Relaxed surfaces of Cd5TeSe4 (P3m1)

Miller indices refer to the conventional cell with roughly a = 4.4 Å, c = 36.3 Å. A slab's termination, or an adsorbate's site, needn't be the most stable one. Unless it was free, the lattice is the bulk crystal's, which may come from another functional.

A (11-20) slab (50 Cd, 40 Se and 10 Te atoms), relaxed in r2SCAN+rVV10:
100
Lattice="7.5757 0 0 0 35.7115 0 0 0 23.1277" pbc="T T F"
Te 7.347 25.473 6.682
Te 7.34 32.843 6.683
Se 2.633 0.769 7.102
Se 7.445 4.282 7.101
Se 2.647 7.783 7.111
Se 7.459 11.298 7.112
Se 2.655 14.805 7.112
Se 7.456 18.291 7.105
Se 2.65 21.786 7.066
Se 2.627 29.121 7.055
Cd 2.062 24.243 7.531
Cd 2.036 31.574 7.52
Cd 0.414 27.952 7.69
Cd 0.412 35.319 7.706
Cd 2.079 3.175 7.792
Cd 0.431 6.686 7.799
Cd 2.096 10.193 7.802
Cd 0.438 13.708 7.801
Cd 2.105 17.214 7.805
Cd 0.438 20.696 7.788
Cd 6.392 31.885 9.141
Cd 6.383 24.594 9.162
Cd 3.786 0.022 9.335
Cd 6.336 3.487 9.339
Cd 3.773 7.01 9.349
Cd 3.784 21.103 9.331
Te 3.759 25.596 9.257
Cd 3.794 28.458 9.308
Se 6.368 29.212 9.348
Te 3.762 32.883 9.254
Se 6.341 0.807 9.383
Se 3.799 4.334 9.399
Se 6.304 7.859 9.41
Cd 6.335 10.534 9.353
Se 3.799 11.372 9.409
Cd 3.774 14.047 9.359
Se 6.31 14.886 9.409
Cd 6.332 17.561 9.358
Se 3.801 18.419 9.401
Se 6.333 21.926 9.38
Se 2.552 0.826 11.564
Cd 2.536 3.496 11.564
Se 7.57 4.321 11.564
Cd 7.565 6.991 11.564
Se 2.524 7.839 11.564
Cd 2.538 10.508 11.564
Se 0.009 11.367 11.564
Cd 0.002 14.036 11.564
Se 2.529 14.903 11.564
Cd 2.536 17.577 11.564
Se 0 18.425 11.564
Cd 0.008 21.101 11.564
Se 2.556 21.907 11.564
Cd 2.567 24.567 11.564
Te 7.518 25.58 11.564
Cd 0.03 28.428 11.564
Se 2.583 29.213 11.564
Cd 2.57 31.869 11.564
Te 7.512 32.848 11.564
Cd 0.019 35.689 11.564
Se 6.341 0.807 13.744
Se 3.799 4.334 13.728
Se 6.304 7.859 13.718
Se 3.799 11.372 13.719
Se 6.31 14.886 13.719
Se 3.801 18.419 13.727
Se 6.333 21.926 13.748
Cd 3.786 0.022 13.793
Cd 6.336 3.487 13.788
Cd 3.773 7.01 13.778
Cd 6.335 10.534 13.774
Cd 3.774 14.047 13.769
Cd 6.332 17.561 13.769
Cd 3.784 21.103 13.797
Cd 3.794 28.458 13.82
Se 6.368 29.212 13.78
Te 3.759 25.596 13.871
Te 3.762 32.883 13.874
Cd 6.383 24.594 13.966
Cd 6.392 31.885 13.987
Cd 2.079 3.175 15.336
Cd 0.431 6.686 15.329
Cd 2.096 10.193 15.326
Cd 0.438 13.708 15.326
Cd 2.105 17.214 15.322
Cd 0.438 20.696 15.339
Cd 0.414 27.952 15.438
Cd 0.412 35.319 15.422
Cd 2.062 24.243 15.597
Cd 2.036 31.574 15.608
Se 2.633 0.769 16.026
Se 7.445 4.282 16.027
Se 2.647 7.783 16.016
Se 7.459 11.298 16.016
Se 2.655 14.805 16.015
Se 7.456 18.291 16.023
Se 2.65 21.786 16.061
Se 2.627 29.121 16.072
Te 7.347 25.473 16.446
Te 7.34 32.843 16.444

A (10-10) slab (30 Cd, 24 Se and 6 Te atoms), relaxed in r2SCAN+rVV10 with the first 20 atoms held:
60
Lattice="4.3739 0 0 0 35.7115 0 0 0 23.2184" pbc="T T F"
Cd 2.187 0.015 10.978
Se 2.187 4.325 10.978
Cd 2.187 6.976 10.978
Se 2.187 11.283 10.978
Cd 2.187 13.934 10.978
Se 2.187 18.244 10.978
Cd 2.187 20.894 10.978
Te 2.187 25.488 10.978
Cd 2.187 28.308 10.978
Te 2.187 32.906 10.978
Se 0 0.849 12.24
Cd 0 3.499 12.24
Se 0 7.804 12.24
Cd 0 10.454 12.24
Se 0 14.764 12.24
Cd 0 17.415 12.24
Se 0 21.723 12.24
Cd 0 24.36 12.24
Se 0 29.142 12.24
Cd 0 31.78 12.24
Te 0 25.38 6.715
Te 0 32.639 6.721
Se 0 4.068 7.1
Se 0 11.104 7.079
Se 0 18.176 7.089
Cd 0 27.856 7.82
Cd 0 35.116 7.811
Cd 0 6.463 7.892
Cd 0 13.497 7.878
Cd 0 20.571 7.899
Cd 2.187 24.635 8.28
Cd 2.187 31.935 8.309
Se 2.187 0.733 8.435
Cd 2.187 3.459 8.431
Cd 2.187 10.502 8.412
Cd 2.187 17.526 8.397
Se 2.187 7.783 8.454
Se 2.187 14.803 8.467
Se 2.187 21.884 8.501
Se 2.187 29.18 8.473
Cd 0 0.015 14.791
Se 0 4.313 14.76
Cd 0 7.027 14.807
Se 0 11.277 14.756
Cd 0 13.991 14.808
Se 0 18.229 14.754
Cd 0 20.945 14.807
Cd 0 28.312 14.791
Te 0 25.4 14.888
Te 0 32.82 14.894
Cd 2.187 3.01 15.336
Cd 2.187 9.985 15.353
Cd 2.187 16.94 15.355
Cd 2.187 23.869 15.528
Cd 2.187 31.278 15.51
Se 2.187 0.615 16.125
Se 2.187 7.595 16.154
Se 2.187 14.551 16.158
Se 2.187 21.44 16.18
Se 2.187 28.845 16.15

A (11-21) slab (50 Cd, 40 Se and 10 Te atoms), relaxed in r2SCAN+rVV10 with the first 37 atoms held:
100
Lattice="7.5757 0 0 3.7879 35.7784 0 0 0 25.1218" pbc="T T F"
Cd 3.788 20.722 10.649
Se 6.313 21.548 10.7
Cd 6.313 24.181 10.861
Te 3.788 25.307 10.93
Cd 3.788 28.121 11.102
Se 6.313 28.954 11.153
Cd 6.313 31.587 11.314
Te 3.788 32.711 11.383
Se 2.525 0.58 11.607
Cd 3.788 35.526 11.556
Cd 2.525 3.225 11.769
Se 7.576 4.05 11.819
Cd 7.576 6.695 11.981
Se 2.525 7.522 12.032
Cd 2.525 10.167 12.194
Se 7.576 10.995 12.244
Cd 7.576 13.641 12.406
Se 2.525 14.469 12.457
Cd 2.525 17.115 12.619
Se 7.576 17.942 12.67
Cd 7.576 20.588 12.832
Se 2.525 21.415 12.883
Cd 10.101 24.047 13.044
Te 7.576 25.173 13.113
Cd 7.576 27.988 13.285
Se 10.101 28.821 13.336
Cd 10.101 31.453 13.497
Te 7.576 32.577 13.566
Cd 7.576 35.393 13.739
Se 6.313 0.446 13.789
Cd 6.313 3.091 13.951
Se 3.788 3.916 14.002
Cd 3.788 6.561 14.164
Se 6.313 7.388 14.215
Cd 6.313 10.034 14.377
Se 3.788 10.861 14.427
Cd 3.788 13.507 14.589
Se 2.691 0.719 7.164
Se 7.538 4.125 7.384
Se 2.638 7.707 7.531
Se 7.435 11.198 7.75
Cd 0.41 0.471 8.046
Cd 2.294 3.171 7.975
Se 2.665 14.657 7.974
Cd 8.017 6.547 8.181
Se 7.449 18.152 8.194
Cd 2.079 10.081 8.373
Se 2.682 21.656 8.449
Te 7.319 25.303 8.429
Cd 8.009 13.56 8.595
Cd 2.092 17.023 8.802
Te 7.262 32.552 8.778
Se 10.166 29.021 8.94
Cd 8.046 20.512 9.022
Cd 9.653 24.073 9.124
Cd 7.384 35.211 9.426
Cd 7.974 27.762 9.468
Se 6.052 0.69 9.567
Cd 6.322 3.392 9.599
Se 3.836 4.266 9.708
Cd 9.598 31.426 9.652
Cd 3.774 6.951 9.761
Se 6.337 7.656 9.849
Cd 6.344 10.345 9.972
Se 3.787 11.114 10.073
Cd 3.768 13.801 10.192
Se 6.313 14.599 10.291
Cd 6.342 17.278 10.403
Se 3.793 18.059 10.5
Se 6.311 14.364 14.602
Cd 6.306 17.031 14.847
Se 3.788 17.89 14.81
Se 6.335 21.4 15.03
Cd 3.795 20.577 15.091
Cd 6.383 24.074 15.445
Te 3.759 25.06 15.36
Cd 4.157 34.859 15.387
Cd 2.043 2.609 15.519
Cd 3.838 27.963 15.518
Se 6.39 28.746 15.515
Cd 8.042 6.13 15.754
Te 3.735 32.204 15.907
Se 2.619 0.182 16.021
Cd 2.062 9.614 15.966
Cd 6.482 31.466 16.036
Cd 8.022 13.112 16.149
Se 7.418 3.707 16.25
Cd 2.098 16.61 16.351
Se 2.686 7.182 16.468
Cd 8.01 20.106 16.576
Se 7.42 10.671 16.674
Se 2.667 14.159 16.875
Cd 9.656 23.649 17.048
Se 7.456 17.651 17.113
Cd 7.987 27.359 17.093
Se 2.642 21.145 17.367
Cd 9.438 30.835 17.715
Se 10.242 28.399 17.807
Te 7.353 24.804 17.96
Te 7.407 32.37 18.418

A (10-11) slab (30 Cd, 24 Se and 6 Te atoms), relaxed in r2SCAN+rVV10 with the first 24 atoms held:
60
Lattice="4.3739 0 0 2.1869 35.9118 0 0 0 26.5194" pbc="T T F"
Cd 2.187 24.091 11.013
Se 2.187 3.902 11.411
Se 2.187 28.847 11.518
Cd 2.187 6.537 11.691
Cd 2.187 31.469 11.796
Se 2.187 10.821 12.145
Se 4.374 0.311 12.3
Cd 2.187 13.457 12.425
Cd 4.374 2.947 12.58
Se 2.187 17.743 12.879
Se 4.374 7.227 13.034
Cd 2.187 20.378 13.159
Cd 4.374 9.863 13.313
Te 2.187 24.946 13.644
Se 4.374 14.149 13.768
Cd 2.187 27.75 13.941
Cd 4.374 16.785 14.048
Te 2.187 32.323 14.426
Se 4.374 21.069 14.502
Cd 2.187 35.128 14.723
Cd 4.374 23.692 14.78
Se 4.374 3.502 15.178
Se 4.374 28.447 15.285
Cd 4.374 6.138 15.458
Se 4.374 3.911 7.463
Cd 4.374 1.158 7.689
Se 4.374 10.934 8.244
Cd 4.374 6.246 8.615
Se 2.187 0.414 8.696
Cd 2.187 3.19 8.92
Se 4.374 17.887 8.965
Se 2.187 7.499 9.198
Cd 4.374 13.252 9.282
Cd 2.187 10.279 9.538
Te 4.374 25.099 9.556
Se 2.187 14.486 9.981
Cd 4.374 20.189 10.007
Cd 2.187 17.213 10.262
Te 4.374 32.467 10.307
Se 2.187 21.416 10.72
Cd 4.374 27.507 10.825
Cd 4.374 34.955 11.399
Cd 2.187 2.127 15.641
Cd 4.374 31.137 15.767
Se 4.374 10.428 15.888
Se 4.374 35.603 16.15
Cd 2.187 9.076 16.349
Cd 4.374 13.128 16.252
Se 4.374 17.334 16.625
Se 2.187 6.611 16.847
Cd 4.374 20.052 16.987
Cd 2.187 16.003 17.105
Te 4.374 24.436 17.522
Se 2.187 13.532 17.645
Cd 4.374 27.399 17.746
Cd 2.187 22.861 18.005
Se 2.187 20.358 18.393
Te 4.374 31.912 18.441
Cd 2.187 30.253 18.764
Se 2.187 27.731 19.134
